Relaxed point defects in ZnSnSbP (Cc)

Each is one defect in a periodic cell, named by the atoms that it adds and removes. Nearby atoms may have rearranged, and its site needn't be the most stable one. Unless it was free, the lattice is the bulk crystal's, which may come from another functional.

One P vacancy (P11Sb12Sn12Zn12, charge -3), loosely relaxed in r2SCAN+rVV10:
47
Lattice="-4.1936 -8.4311 5.9358 4.1936 -8.4311 -5.9358 8.4503 -4.2156 5.9139" pbc="T T T"
Sb 4.223 -9.256 -4.458
Sn 2.687 -5.068 -3.11
Sn 6.629 -9.295 -2.991
Zn 2.094 -9.751 -2.872
Sb 2.13 -7.434 -1.555
Sb 6.361 -11.638 -1.464
P 2.216 -11.59 -1.361
Zn 4.137 -11.335 -0.039
Sn 4.49 -7.481 -0.044
Sn 0.335 -3.24 -0.018
Sn 8.741 -11.644 0.061
Sn 0.594 -12.976 0.705
Sb -0.001 -9.943 1.052
P 0.301 -5.375 1.432
Sb 4.248 -5.111 1.448
P 8.724 -13.749 1.494
Sb 4.287 -13.497 1.526
P 4.423 -9.525 1.476
Sb 8.506 -9.297 1.565
Sn 2.218 -9.266 2.82
Zn 2.037 -13.744 2.906
Zn 6.296 -9.706 2.924
Sn 6.616 -5.15 2.93
Sn 6.652 -13.653 3.016
Zn 2.122 -5.408 2.981
Sn -1.701 -5.06 2.989
Zn 6.343 -17.945 3.095
Sb -1.939 -7.545 4.278
P 2.345 -15.628 4.379
Sb 2.194 -11.596 4.42
P -1.827 -11.475 4.44
P 6.569 -11.517 4.439
Sb 6.372 -7.502 4.44
P 2.387 -7.241 4.45
Sb 6.637 -15.855 4.742
Zn 8.514 -19.763 5.679
Zn 4.241 -15.621 5.823
Zn 8.45 -11.48 5.879
Zn 0.034 -11.308 5.921
Sn 0.332 -7.407 5.94
Sn 4.52 -11.645 5.964
Zn 4.225 -7.14 5.951
P 4.465 -13.786 7.363
P 0.339 -9.479 7.436
Sb 4.315 -9.296 7.494
Zn 6.443 -13.985 8.696
P 2.355 -11.501 10.335

One P vacancy (P11Sb12Sn12Zn12, charge +1), relaxed in r2SCAN+rVV10:
47
Lattice="-4.1936 -8.4311 5.9358 4.1936 -8.4311 -5.9358 8.4503 -4.2156 5.9139" pbc="T T T"
Sb 4.215 -9.383 -4.399
Sn 6.622 -9.397 -2.964
Sb 2.168 -7.416 -1.565
Sb 6.34 -11.738 -1.471
P 2.26 -11.503 -1.394
Sn 0.361 -3.274 -0.082
Sn 8.705 -11.666 0.038
Zn 4.168 -11.338 -0.032
Sn 4.463 -7.498 0.019
Sn 0.207 -11.919 0.164
Sb 0.083 -9.379 1.369
P 8.681 -13.78 1.454
Sb 4.277 -13.554 1.455
P 4.499 -9.576 1.478
P 0.284 -5.314 1.463
Sb 4.227 -5.133 1.48
Sb 8.649 -9.357 1.609
Sn -1.372 -13.519 2.741
Zn 6.316 -18.088 2.946
Sn 2.418 -9.371 2.933
Sn 6.622 -5.157 2.914
Zn 10.475 -13.887 2.992
Sn 6.658 -13.584 2.978
Zn 6.346 -9.655 2.954
Zn 2.099 -5.491 2.978
Sn -1.776 -5.055 2.953
Zn 2.521 -13.911 3.326
P -1.789 -11.493 4.35
P 6.6 -11.5 4.415
Sb 6.379 -7.483 4.438
Sb -1.971 -7.449 4.379
P 2.372 -7.317 4.429
Sb 6.345 -15.945 4.458
Sb 2.136 -11.658 4.518
P 2.382 -15.847 4.552
Zn 8.447 -20.191 5.618
Sn 4.565 -11.677 5.943
Zn -0.068 -11.373 5.939
Zn 8.463 -11.305 5.852
Sn 0.339 -7.504 5.944
Zn 4.209 -7.169 5.912
Zn 4.24 -15.659 5.999
P 4.503 -13.766 7.38
P 0.274 -9.57 7.404
Sb 4.285 -9.326 7.419
Zn 6.393 -13.871 8.814
P 2.318 -11.51 10.326

One P vacancy (P11Sb12Sn12Zn12, charge -1), relaxed in r2SCAN+rVV10:
47
Lattice="-4.1936 -8.4311 5.9358 4.1936 -8.4311 -5.9358 8.4503 -4.2156 5.9139" pbc="T T T"
Sb 4.215 -9.212 -4.47
Sn 6.582 -9.365 -2.966
P 2.327 -11.438 -1.552
Sb 6.358 -11.713 -1.467
Sb 2.12 -7.396 -1.542
Zn 4.154 -11.333 -0.061
Sn 8.73 -11.625 0.045
Sn 4.424 -7.538 0.023
Zn 0.012 -7.25 -0.011
Sn 0.308 -3.209 -0.02
Sn 0.429 -12.325 0.07
Sb 0.069 -9.646 1.283
P 8.645 -13.761 1.426
P 0.297 -5.339 1.41
Sb 4.216 -13.543 1.468
P 4.487 -9.592 1.509
Sb 4.236 -5.144 1.474
Sb 8.685 -9.362 1.672
Zn 10.488 -13.819 2.928
Sn -1.284 -13.511 2.871
Sn 2.352 -9.389 2.903
Sn 6.623 -5.134 2.936
Sn -1.709 -5.032 2.918
Zn 6.289 -18.034 2.977
Sn 6.623 -13.614 2.992
Zn 6.376 -9.673 2.961
Zn 2.094 -5.466 2.97
Zn 2.437 -13.912 3.326
Sb -1.949 -7.469 4.272
P 6.549 -19.906 4.403
P -1.882 -11.485 4.423
P 6.578 -11.514 4.437
Sb 6.357 -7.473 4.442
P 2.337 -7.319 4.414
Sb 6.443 -15.932 4.538
Sb 2.114 -11.646 4.543
P 2.377 -15.842 4.59
Zn 8.545 -19.833 5.647
Sn 0.299 -7.485 5.933
Zn 4.186 -7.175 5.903
Zn 4.268 -15.703 6.019
Sn 4.544 -11.674 5.957
Zn -0.117 -11.351 5.955
P 4.486 -13.772 7.386
P 0.255 -9.543 7.418
Sb 4.292 -9.323 7.446
Zn 6.415 -13.949 8.778

One Sb vacancy (P12Sb11Sn12Zn12, charge -3), relaxed in r2SCAN+rVV10:
47
Lattice="-4.1936 -8.4311 5.9358 4.1936 -8.4311 -5.9358 8.4503 -4.2156 5.9139" pbc="T T T"
Sb 4.285 -9.158 -4.395
Sn 6.676 -9.31 -2.901
Sn 2.139 -5.773 -2.31
Sb 6.412 -11.73 -1.51
P 2.42 -11.531 -1.511
Sn 4.155 -7.649 -0.359
Zn 0.323 -6.919 -0.394
Sn 8.767 -11.611 0.018
Zn 4.267 -11.394 0.004
Sn 0.351 -3.123 0.039
Zn 0.037 -15.375 0.052
Sn 0.421 -11.731 0.188
Sb 0.127 -9.123 1.294
Sb 4.296 -5.271 1.324
P 0.342 -5.296 1.369
P 8.684 -13.74 1.454
Sb 4.202 -13.586 1.517
P 4.5 -9.555 1.455
Sb 8.572 -9.337 1.617
P -0.02 -13.722 1.736
Zn 10.594 -14.149 2.761
Zn -1.98 -9.713 2.899
Zn 6.323 -9.729 2.893
Sn 2.432 -9.37 2.889
Zn 2.19 -5.457 2.887
Sn 6.62 -5.154 2.896
Sn -1.677 -5.132 2.929
Zn 6.364 -18.1 2.977
Zn 1.976 -13.984 2.98
Sn 6.62 -13.623 2.988
Sb 2.144 -11.705 4.423
P -1.86 -11.614 4.412
P 6.643 -11.518 4.402
Sb -2.041 -7.487 4.448
Sb 6.429 -7.498 4.422
P 2.398 -7.287 4.405
Sb 6.469 -15.946 4.534
P 2.369 -15.728 4.544
Sn 4.561 -11.691 5.88
Zn -0.046 -11.413 5.932
Sn 0.355 -7.477 5.933
Zn 4.256 -7.161 5.885
Zn 4.252 -15.624 5.967
P 4.541 -13.749 7.393
P 0.307 -9.571 7.403
Sb 4.335 -9.345 7.41
P 2.437 -11.518 10.369

One Sb vacancy (P12Sb11Sn12Zn12, charge +1), relaxed in r2SCAN+rVV10:
47
Lattice="-4.1936 -8.4311 5.9358 4.1936 -8.4311 -5.9358 8.4503 -4.2156 5.9139" pbc="T T T"
Sb 4.267 -9.312 -4.403
Sn 6.678 -9.352 -2.947
Sn 2.553 -5.408 -2.662
Sb 6.4 -11.716 -1.49
P 2.362 -11.567 -1.43
Sn 4.262 -7.329 -0.347
Zn -0.007 -15.562 0.015
Sn 8.775 -11.687 0.005
Zn 4.257 -11.337 -0.025
Sn 0.326 -3.228 -0.015
Sn 0.276 -11.739 0.052
P 4.426 -9.419 1.29
Sb 4.276 -5.121 1.422
P 8.697 -13.778 1.466
Sb 4.317 -13.512 1.476
Sb 0.106 -9.345 1.472
P 0.305 -5.314 1.457
P 0.283 -13.804 1.565
Sb 8.649 -9.421 1.62
Zn 10.556 -14.247 2.774
Zn 6.293 -9.593 2.791
Zn -2.056 -9.749 2.941
Sn 2.496 -9.351 2.934
Zn 2.171 -5.468 2.949
Sn 6.648 -5.155 2.928
Zn 6.345 -18.122 2.963
Zn 2.209 -13.932 2.957
Sn 6.662 -13.599 2.974
Sn -1.775 -5.203 2.967
P 6.564 -11.452 4.328
Sb 2.172 -11.714 4.421
Sb 6.395 -7.502 4.41
P 2.413 -7.29 4.418
Sb 6.369 -15.95 4.464
P 2.394 -15.742 4.481
P -1.775 -11.555 4.469
Sb -2.034 -7.558 4.476
Sn 4.54 -11.702 5.912
Sn 0.368 -7.444 5.927
Zn 4.253 -7.169 5.901
Zn 4.239 -15.612 5.982
Zn 8.146 -11.351 6.03
Zn 0.046 -11.328 5.967
P 4.534 -13.777 7.409
P 0.324 -9.506 7.406
Sb 4.295 -9.349 7.405
P 2.419 -11.521 10.357

One Sb vacancy (P12Sb11Sn12Zn12, charge -1), relaxed in r2SCAN+rVV10:
47
Lattice="-4.1936 -8.4311 5.9358 4.1936 -8.4311 -5.9358 8.4503 -4.2156 5.9139" pbc="T T T"
Sb 4.298 -9.278 -4.415
Sn 6.685 -9.312 -2.918
Sn 2.438 -5.491 -2.672
Sb 6.403 -11.711 -1.507
P 2.408 -11.485 -1.427
Sn 4.081 -7.669 -0.362
Zn 0.008 -15.524 -0.009
Sn 0.303 -11.724 0.026
Sn 8.763 -11.609 -0.002
Sn 0.354 -3.184 -0.042
Zn 4.294 -11.368 0.055
Sb 4.26 -5.267 1.285
P 0.221 -13.743 1.525
P 8.717 -13.716 1.46
Sb 4.276 -13.575 1.494
P 4.579 -9.53 1.47
Sb 0.162 -9.359 1.509
Sb 8.609 -9.298 1.543
P 0.326 -5.268 1.455
Zn 10.585 -14.146 2.791
Zn -2.072 -9.689 2.937
Zn 6.416 -9.68 2.911
Zn 2.224 -5.456 2.917
Sn 6.585 -5.159 2.865
Zn 6.343 -18.114 2.957
Zn 2.101 -13.932 2.957
Sn 6.663 -13.609 2.971
Sn 2.571 -9.388 2.967
Sn -1.74 -5.122 2.977
P -1.807 -11.526 4.39
P 6.633 -11.506 4.409
Sb -2.015 -7.492 4.447
Sb 6.414 -7.483 4.412
P 2.423 -7.284 4.416
Sb 6.357 -15.939 4.474
P 2.279 -15.708 4.49
Sb 2.175 -11.71 4.456
Zn 4.138 -15.595 5.933
Sn 4.557 -11.684 5.926
Zn -0.019 -11.395 5.937
Sn 0.376 -7.485 5.925
Zn 4.267 -7.129 5.905
Zn 8.224 -11.383 6.097
P 4.52 -13.76 7.387
P 0.309 -9.566 7.39
Sb 4.313 -9.314 7.419
P 2.414 -11.529 10.333

One Sb vacancy (P12Sb11Sn12Zn12, charge -2, atomic moments summing to 0.5 μB), relaxed in r2SCAN+rVV10:
47
Lattice="-4.1936 -8.4311 5.9358 4.1936 -8.4311 -5.9358 8.4503 -4.2156 5.9139" pbc="T T T"
Sb 4.267 -9.234 -4.338
Sn 6.701 -9.314 -2.901
Sn 2.125 -5.632 -2.367
Sb 6.408 -11.73 -1.505
P 2.381 -11.562 -1.422
Sn 4.179 -7.645 -0.39
Zn 0.233 -6.936 -0.32
Sn 8.772 -11.624 0.011
Zn 4.277 -11.392 0.028
Sn 0.351 -3.124 0.019
Zn -0.012 -15.476 0.072
Sn 0.322 -11.756 0.173
Sb 0.144 -9.178 1.319
Sb 4.291 -5.273 1.306
P 4.508 -9.53 1.436
P 0.355 -5.274 1.397
P 8.697 -13.742 1.46
Sb 4.238 -13.586 1.511
Sb 8.561 -9.323 1.563
P 0.027 -13.773 1.721
Zn 10.55 -14.201 2.823
Zn -2.003 -9.677 2.893
Zn 6.335 -9.696 2.876
Sn 2.467 -9.368 2.901
Zn 2.213 -5.459 2.899
Sn -1.694 -5.15 2.947
Sn 6.62 -5.158 2.878
Zn 6.364 -18.107 2.963
Zn 2.027 -13.959 2.976
Sn 6.64 -13.612 2.98
Sb 2.168 -11.699 4.426
P -1.841 -11.55 4.408
P 6.642 -11.496 4.379
Sb 6.43 -7.49 4.417
P 2.409 -7.289 4.405
Sb 6.432 -15.944 4.5
P 2.381 -15.716 4.521
Sb -2.05 -7.5 4.47
Sn 4.578 -11.674 5.887
Zn -0.02 -11.411 5.932
Sn 0.365 -7.484 5.926
Zn 4.262 -7.155 5.887
Zn 4.244 -15.604 5.952
P 4.543 -13.74 7.378
P 0.318 -9.573 7.393
Sb 4.338 -9.332 7.411
P 2.428 -11.527 10.351

One Zn vacancy (P12Sb12Sn12Zn11, charge -2), relaxed in r2SCAN+rVV10:
47
Lattice="-4.1936 -8.4311 5.9358 4.1936 -8.4311 -5.9358 8.4503 -4.2156 5.9139" pbc="T T T"
Sb 4.323 -9.173 -4.683
Zn 2.21 -9.654 -3.075
Sn 6.588 -9.382 -3.021
Sn 2.504 -5.091 -2.999
Sb 6.389 -11.715 -1.492
P 2.381 -11.466 -1.524
Sb 2.172 -7.48 -1.546
Sn 8.842 -11.695 -0.087
Zn 4.21 -11.412 -0.011
Sn 4.535 -7.505 -0.035
Zn 0.035 -7.192 -0.017
Sn 0.35 -11.708 0.052
Sn 0.313 -3.269 0.069
P 0.273 -13.87 1.377
P 8.736 -13.767 1.413
Sb 4.276 -13.609 1.477
P 4.491 -9.572 1.458
Sb 8.531 -9.366 1.459
Sb 0.006 -9.331 1.55
P 0.251 -5.379 1.485
Sb 4.251 -5.171 1.469
Zn 2.059 -13.891 2.927
Sn 6.68 -13.603 2.925
Zn 6.362 -9.698 2.936
Sn 6.634 -5.136 2.943
Zn 6.361 -18.206 2.974
Sn 2.43 -9.363 2.961
Zn 2.099 -5.494 2.969
Zn -2.155 -9.549 3.12
Sn -1.757 -5.252 3.102
Sb 6.436 -15.956 4.423
P 2.397 -15.731 4.411
P 6.615 -11.532 4.416
Sb 6.409 -7.513 4.424
Sb 2.191 -11.719 4.451
P -1.854 -11.491 4.466
P 2.358 -7.314 4.46
Sb -2.397 -7.468 4.802
Zn 4.262 -15.605 5.894
Sn 4.571 -11.695 5.945
Zn 0.013 -11.387 5.933
Sn 0.233 -7.538 5.884
Zn 4.241 -7.196 5.914
P 4.519 -13.785 7.398
P 0.311 -9.574 7.425
Sb 4.338 -9.35 7.452
P 2.57 -11.562 10.391

One Sn vacancy (P12Sb12Sn11Zn12, charge -4), loosely relaxed in r2SCAN+rVV10:
47
Lattice="-4.1936 -8.4311 5.9358 4.1936 -8.4311 -5.9358 8.4503 -4.2156 5.9139" pbc="T T T"
Sb 4.213 -9.338 -4.43
Sn 6.606 -9.349 -2.958
Zn 2.032 -9.485 -2.845
Sb 2.207 -7.014 -1.937
Sb 6.388 -11.736 -1.495
P 2.365 -11.442 -1.521
Zn 0.204 -7.187 -0.203
Sn 4.34 -7.581 -0.147
Sn 0.447 -3.197 -0.06
Zn 4.213 -11.401 -0.01
Zn 0.046 -15.497 0.067
Sn 0.383 -11.836 0.105
Sn 8.717 -11.604 0.097
P 8.687 -13.789 1.444
Sb 0.08 -9.334 1.403
P 0.311 -5.335 1.378
Sb 4.289 -5.184 1.394
Sb 4.207 -13.589 1.521
P 4.53 -9.584 1.478
P 0.036 -13.773 1.645
Sb 8.848 -9.431 1.813
Zn 6.457 -9.694 2.853
Sn 2.443 -9.402 2.927
Zn 2.143 -5.477 2.904
Sn -1.707 -5.084 2.937
Zn 6.328 -18.105 3.02
Zn 1.972 -13.983 2.96
Sn 6.637 -13.614 2.962
Zn -2.05 -9.743 3
Sn 6.614 -5.15 2.968
P -1.829 -11.656 4.31
P 6.615 -11.518 4.414
Sb -2.049 -7.464 4.41
Sb 6.43 -7.519 4.442
P 2.387 -7.31 4.413
P 6.588 -19.954 4.48
Sb 6.405 -15.93 4.536
P 2.39 -15.766 4.532
Sb 2.147 -11.73 4.461
Sn 4.557 -11.742 5.919
Zn -0.117 -11.34 5.865
Sn 0.324 -7.487 5.925
Zn 4.251 -7.19 5.899
Zn 4.213 -15.787 6.1
P 4.499 -13.804 7.423
P 0.297 -9.566 7.414
Sb 4.298 -9.379 7.428

One Sn vacancy (P12Sb12Sn11Zn12, charge -3, atomic moments summing to 0.5 μB), loosely relaxed in r2SCAN+rVV10:
47
Lattice="-4.1936 -8.4311 5.9358 4.1936 -8.4311 -5.9358 8.4503 -4.2156 5.9139" pbc="T T T"
Sb 4.236 -9.334 -4.447
Sn 6.614 -9.349 -2.959
Sb 2.066 -7.074 -1.907
Sb 6.387 -11.73 -1.498
P 2.365 -11.45 -1.509
Sn 4.365 -7.478 -0.165
Zn 0.049 -15.498 0.048
Zn 4.224 -11.375 -0.022
Sn 0.436 -3.216 -0.046
Sn 0.376 -11.832 0.102
Sn 8.717 -11.616 0.083
P 8.678 -13.794 1.444
P 4.499 -9.531 1.431
Sb 0.096 -9.351 1.411
P 0.298 -5.326 1.416
Sb 4.296 -5.146 1.428
Sb 4.232 -13.567 1.505
P 0.067 -13.779 1.633
Sb 8.863 -9.455 1.826
Zn 6.436 -9.673 2.816
Zn 2.016 -13.974 2.928
Sn 2.447 -9.397 2.938
Zn 2.144 -5.478 2.92
Sn -1.733 -5.109 2.947
Zn 6.325 -18.112 3.016
Zn 10.501 -13.769 2.991
Sn 6.633 -13.615 2.966
Zn -2.03 -9.788 2.99
Sn 6.632 -5.155 2.988
P -1.801 -11.695 4.357
P 6.575 -11.502 4.394
Sb -2.039 -7.498 4.414
Sb 6.429 -7.53 4.448
P 2.39 -7.31 4.42
P 6.59 -19.953 4.48
Sb 6.414 -15.94 4.529
P 2.416 -15.755 4.518
Sb 2.149 -11.741 4.454
Zn 8.544 -11.371 5.768
Sn 4.545 -11.747 5.925
Zn -0.082 -11.332 5.891
Sn 0.326 -7.477 5.925
Zn 4.251 -7.2 5.898
Zn 4.247 -15.755 6.082
P 4.516 -13.81 7.443
P 0.301 -9.546 7.418
Sb 4.285 -9.379 7.427

One interstitial P atom (P13Sb12Sn12Zn12, charge +1), loosely relaxed in r2SCAN+rVV10:
49
Lattice="-4.1936 -8.4311 5.9358 4.1936 -8.4311 -5.9358 8.4503 -4.2156 5.9139" pbc="T T T"
P 3.412 -7.194 -4.659
Sb 4.263 -9.439 -3.939
Sn 6.83 -9.376 -2.811
Sn 2.296 -5.049 -2.656
Sb 6.484 -11.738 -1.371
P 2.369 -11.594 -1.393
Sb 2.066 -7.546 -1.386
Zn 4.274 -11.374 0.015
Sn 4.5 -7.533 -0.008
Sn 0.243 -3.063 0.024
Sn 0.319 -11.906 0.071
Sn 8.947 -11.664 0.084
P 8.716 -13.817 1.446
Sb 0.056 -9.445 1.404
P 0.283 -5.203 1.433
Sb 4.162 -5.147 1.356
P 4.492 -9.559 1.499
Sb 4.284 -13.525 1.556
Sb 8.519 -9.31 1.553
P 0.24 -13.815 1.892
Sn 6.553 -5.253 2.721
Zn 6.324 -18.044 2.807
Sn 2.401 -9.352 2.938
Sn -1.769 -5.068 2.892
Sn 6.697 -13.602 2.995
Zn 6.339 -9.699 2.975
Zn 2.096 -5.4 2.964
Zn 10.327 -14.006 3.126
Zn 2.243 -13.936 3.138
Sb -1.87 -7.482 4.244
Sb 6.418 -15.996 4.445
P 6.616 -11.507 4.443
Sb 6.364 -7.463 4.391
P 2.342 -7.259 4.385
Sb 2.162 -11.668 4.466
P -1.882 -11.318 4.544
P 2.448 -15.755 4.568
Zn 8.432 -19.915 5.057
Zn 4.198 -7.13 5.832
Sn 4.555 -11.656 5.91
Zn 0.01 -11.322 5.929
Sn 0.335 -7.386 5.938
Zn 4.324 -15.598 5.972
Zn 8.4 -11.316 5.982
P 0.281 -9.481 7.335
Sb 4.309 -9.283 7.343
P 4.52 -13.733 7.351
Zn 6.366 -13.924 8.788
P 2.204 -11.579 9.975

One interstitial P atom (P13Sb12Sn12Zn12, charge +3), loosely relaxed in r2SCAN+rVV10:
49
Lattice="-4.1936 -8.4311 5.9358 4.1936 -8.4311 -5.9358 8.4503 -4.2156 5.9139" pbc="T T T"
Sb 4.263 -9.45 -4.318
Sn 6.713 -9.353 -2.899
Sn 2.376 -5.218 -2.909
Sb 6.347 -11.72 -1.479
P 2.372 -11.424 -1.458
Sb 2.121 -7.527 -1.402
Sn 0.263 -11.502 -0.056
Sn 0.261 -3.303 -0.065
Sn 8.667 -11.68 0.046
Zn 4.222 -11.263 -0.023
Sn 4.534 -7.472 0.009
P 1.42 -15.286 1.111
Sb 4.173 -5.109 1.411
P 8.665 -13.765 1.459
Sb 4.301 -13.453 1.463
P 4.509 -9.522 1.493
Sb 8.49 -9.305 1.493
P 0.233 -5.28 1.525
P 0.402 -13.445 1.646
Sb 0.018 -9.222 1.58
Zn 6.338 -18.097 2.913
Sn 6.525 -5.229 2.853
Zn 10.44 -13.843 2.968
Sn 6.649 -13.573 2.988
Zn 6.339 -9.719 2.964
Sn 2.46 -9.328 2.979
Zn 2.1 -5.439 2.957
Sn -1.834 -5.022 2.981
Zn 2.3 -13.771 3.161
Sb 6.337 -15.949 4.431
P -1.843 -11.531 4.446
P 6.619 -11.501 4.445
Sb 6.334 -7.521 4.415
P 2.428 -7.243 4.406
P 2.406 -15.708 4.486
Sb 2.201 -11.606 4.548
Sb -1.942 -7.449 4.452
Zn 8.214 -20.383 5.502
Zn -0.027 -11.335 5.927
Zn 4.232 -7.123 5.915
Zn 4.255 -15.548 5.959
Sn 4.604 -11.632 5.965
Zn 8.406 -11.294 5.95
Sn 0.479 -7.425 5.985
P 4.449 -13.713 7.398
P 0.292 -9.529 7.386
Sb 4.273 -9.293 7.418
Zn 6.249 -14.031 8.837
P 2.19 -11.573 10.234

One interstitial P atom (P13Sb12Sn12Zn12, charge -1), loosely relaxed in r2SCAN+rVV10:
49
Lattice="-4.1936 -8.4311 5.9358 4.1936 -8.4311 -5.9358 8.4503 -4.2156 5.9139" pbc="T T T"
Sb 4.245 -9.367 -4.445
Sn 6.629 -9.422 -3.004
Sn 2.392 -5.071 -2.952
P 2.365 -11.5 -1.455
Sb 2.147 -7.476 -1.519
Sb 6.472 -11.697 -1.412
Sn 4.552 -7.423 -0.051
Sn 0.241 -11.65 -0.028
Zn 4.261 -11.319 -0.044
Sn 0.363 -3.323 0.091
Sn 8.78 -11.453 0.228
P 8.765 -13.737 1.386
P 4.46 -9.478 1.415
Sb -0.381 -9.285 1.396
Sb 8.547 -8.714 1.433
P 0.236 -13.712 1.459
Sb 4.336 -13.478 1.518
P 0.331 -5.365 1.578
Sb 4.381 -5.153 1.572
Zn 6.403 -9.497 2.751
Sn 2.248 -9.261 2.75
Zn 10.537 -13.933 2.947
Zn 2.098 -13.832 2.887
Sn 6.774 -13.532 2.909
Zn 2.203 -5.451 3.046
Sn -1.762 -5.167 3.023
Sn 6.565 -5.295 3.27
Zn -1.975 -9.762 3.507
Sb 6.623 -16.093 4.046
P 6.819 -11.32 4.157
P 2.333 -15.711 4.266
Sb 2.226 -11.61 4.304
P 2.444 -7.324 4.441
P 6.563 -19.985 4.528
Sb -1.986 -7.437 4.632
P -1.644 -11.682 4.738
Sb 6.355 -7.67 4.652
Zn 4.41 -15.508 5.219
Sn 4.71 -11.417 5.551
Zn 8.461 -11.285 5.885
Zn 8.422 -19.78 5.95
Zn 0.286 -11.427 6.045
Sn 0.453 -7.406 6.002
Zn 4.186 -7.204 6.031
P 5.291 -13.675 6.36
P 0.324 -9.529 7.404
Sb 4.3 -9.427 7.434
P 4.539 -14.429 8.221
Zn 2.17 -10.013 8.769

One interstitial P atom (P13Sb12Sn12Zn12, charge -3), loosely relaxed in r2SCAN+rVV10:
49
Lattice="-4.1936 -8.4311 5.9358 4.1936 -8.4311 -5.9358 8.4503 -4.2156 5.9139" pbc="T T T"
Sb 4.228 -9.295 -4.501
Sn 6.631 -9.375 -2.989
Sn 2.399 -5.119 -2.99
Sb 6.375 -11.715 -1.488
P 2.355 -11.47 -1.452
Sb 2.198 -7.475 -1.501
Sn 0.24 -11.66 -0.008
Sn 8.765 -11.553 0.022
Zn 4.226 -11.439 0.015
Sn 4.559 -7.387 0.023
Sn 0.186 -3.259 -0.041
Zn -0.025 -15.426 0.06
P 8.717 -13.698 1.396
P 4.41 -9.524 1.378
Sb 8.517 -9.104 1.388
Sb 0.031 -9.262 1.453
P 0.11 -5.29 1.503
P 0.361 -13.665 1.582
Sb 4.43 -13.578 1.589
Sb 3.989 -5.17 1.633
Zn 6.34 -9.636 2.658
Zn 10.538 -13.894 2.915
Zn 2.229 -13.834 3.019
Sn 2.392 -9.475 2.974
Zn 1.859 -5.532 3.016
Sn -1.92 -5.106 3.02
Sn 6.847 -13.709 3.193
Sn 6.076 -5.16 3.707
P 6.856 -11.327 4.121
Sb 6.58 -16.546 4.162
P 2.451 -15.72 4.43
P -1.917 -11.477 4.407
P 2.31 -7.343 4.423
Sb 6.232 -7.861 4.508
Sb -2.096 -7.485 4.495
P 6.568 -19.252 4.583
Sb 2.293 -11.771 4.668
Zn 4.549 -15.549 5.598
Sn 4.953 -11.343 5.773
Zn 8.47 -11.268 5.843
Zn -0.092 -11.448 5.926
Zn 4.15 -7.103 5.936
Sn 0.32 -7.504 5.992
P 4.893 -13.628 6.946
P 2.772 -13.209 7.278
P 0.31 -9.636 7.397
Sb 4.081 -9.221 7.575
Zn 2.288 -11.013 8.149
Zn 6.303 -13.849 8.831

One interstitial P atom (P13Sb12Sn12Zn12, charge -2, atomic moments summing to 0.5 μB), loosely relaxed in r2SCAN+rVV10:
49
Lattice="-4.1936 -8.4311 5.9358 4.1936 -8.4311 -5.9358 8.4503 -4.2156 5.9139" pbc="T T T"
Sb 4.256 -9.298 -4.436
Sn 6.671 -9.353 -2.958
Sn 2.407 -5.116 -2.972
Sb 6.364 -11.704 -1.484
Sb 2.237 -7.48 -1.489
P 2.343 -11.466 -1.45
Zn 0.063 -7.105 -0.058
Sn 0.227 -11.653 -0.019
Zn 4.22 -11.378 -0.002
Sn 4.608 -7.375 0.041
Sn 0.25 -3.243 0.021
Sn 8.675 -11.529 0.117
P 8.698 -13.715 1.435
P 4.481 -9.508 1.415
Sb 8.529 -9.058 1.422
P 0.318 -13.684 1.538
Sb 4.354 -13.576 1.502
Sb 0.035 -9.271 1.474
P 0.122 -5.315 1.495
Sb 3.957 -5.147 1.607
Zn 6.391 -9.601 2.781
Zn 10.531 -13.887 2.934
Sn 2.428 -9.411 2.935
Zn 2.192 -13.845 2.984
Zn 1.859 -5.527 3.026
Sn -1.891 -5.107 3.02
Sn 6.729 -13.707 3.078
Sn 6.058 -5.162 3.62
Sb 6.591 -16.391 4.091
P 6.868 -11.395 4.153
P 2.484 -15.683 4.442
P -1.907 -11.467 4.409
P 2.322 -7.334 4.429
Sb -2.11 -7.48 4.498
P 6.503 -19.607 4.594
Sb 2.263 -11.722 4.556
Sb 6.257 -7.781 4.611
Zn 4.586 -15.528 5.601
Sn 4.897 -11.416 5.712
Zn -0.089 -11.43 5.923
Zn 8.395 -19.706 5.98
Sn 0.314 -7.532 5.964
Zn 4.121 -7.134 5.985
P 4.878 -13.621 6.979
P 2.762 -13.199 7.235
P 0.324 -9.632 7.396
Sb 4.162 -9.293 7.497
Zn 2.301 -10.968 8.127
Zn 6.301 -13.826 8.859

One interstitial Sb atom (P12Sb13Sn12Zn12, charge +1), loosely relaxed in r2SCAN+rVV10:
49
Lattice="-4.1936 -8.4311 5.9358 4.1936 -8.4311 -5.9358 8.4503 -4.2156 5.9139" pbc="T T T"
Sb 4.315 -9.259 -4.402
Zn 2.138 -9.696 -3.007
Sn 6.683 -9.357 -2.93
Sn 2.745 -5.177 -2.785
P 2.291 -11.54 -1.569
Sb 6.357 -11.69 -1.431
Sb 2.195 -7.54 -1.445
Zn 4.089 -11.503 -0.108
Zn 0.042 -7.032 -0.055
Zn 0.048 -15.517 0.005
Sn 0.307 -11.661 0.018
Sn 8.764 -11.749 -0.003
Sn 4.549 -7.524 0.139
Sn 0.527 -3.192 0.129
Sb 9.383 -9.254 1.063
P 8.798 -13.839 1.362
P 4.029 -9.718 1.387
Sb -0.102 -9.269 1.405
P 0.464 -13.732 1.48
Sb 4.364 -13.55 1.512
P 0.31 -5.3 1.499
Sb 4.25 -5.119 1.567
Sb 7.041 -8.268 2.039
Zn 5.744 -10.306 2.783
Sn 6.786 -13.628 2.92
Sn -1.793 -5.175 2.93
Zn 6.323 -18.031 2.978
Zn 2.248 -13.904 2.982
Sn 2.152 -9.406 3.009
Zn 2.11 -5.461 3.03
Sn 6.648 -4.949 3.026
P 2.336 -15.731 4.448
P 6.613 -11.566 4.436
P 2.345 -7.319 4.428
P 6.625 -19.79 4.469
Sb 6.352 -15.883 4.475
Sb 2.18 -11.756 4.497
P -1.714 -11.464 4.464
Sb -2.024 -7.505 4.451
Sb 6.591 -7.259 4.607
Zn 4.169 -15.247 5.811
Zn 4.196 -7.232 5.847
Sn 4.566 -11.632 5.947
Zn 0.079 -11.376 6.004
Sn 0.331 -7.464 5.971
P 0.319 -9.537 7.427
Sb 4.278 -9.306 7.413
P 4.476 -13.638 7.451
Zn 6.321 -13.908 8.888
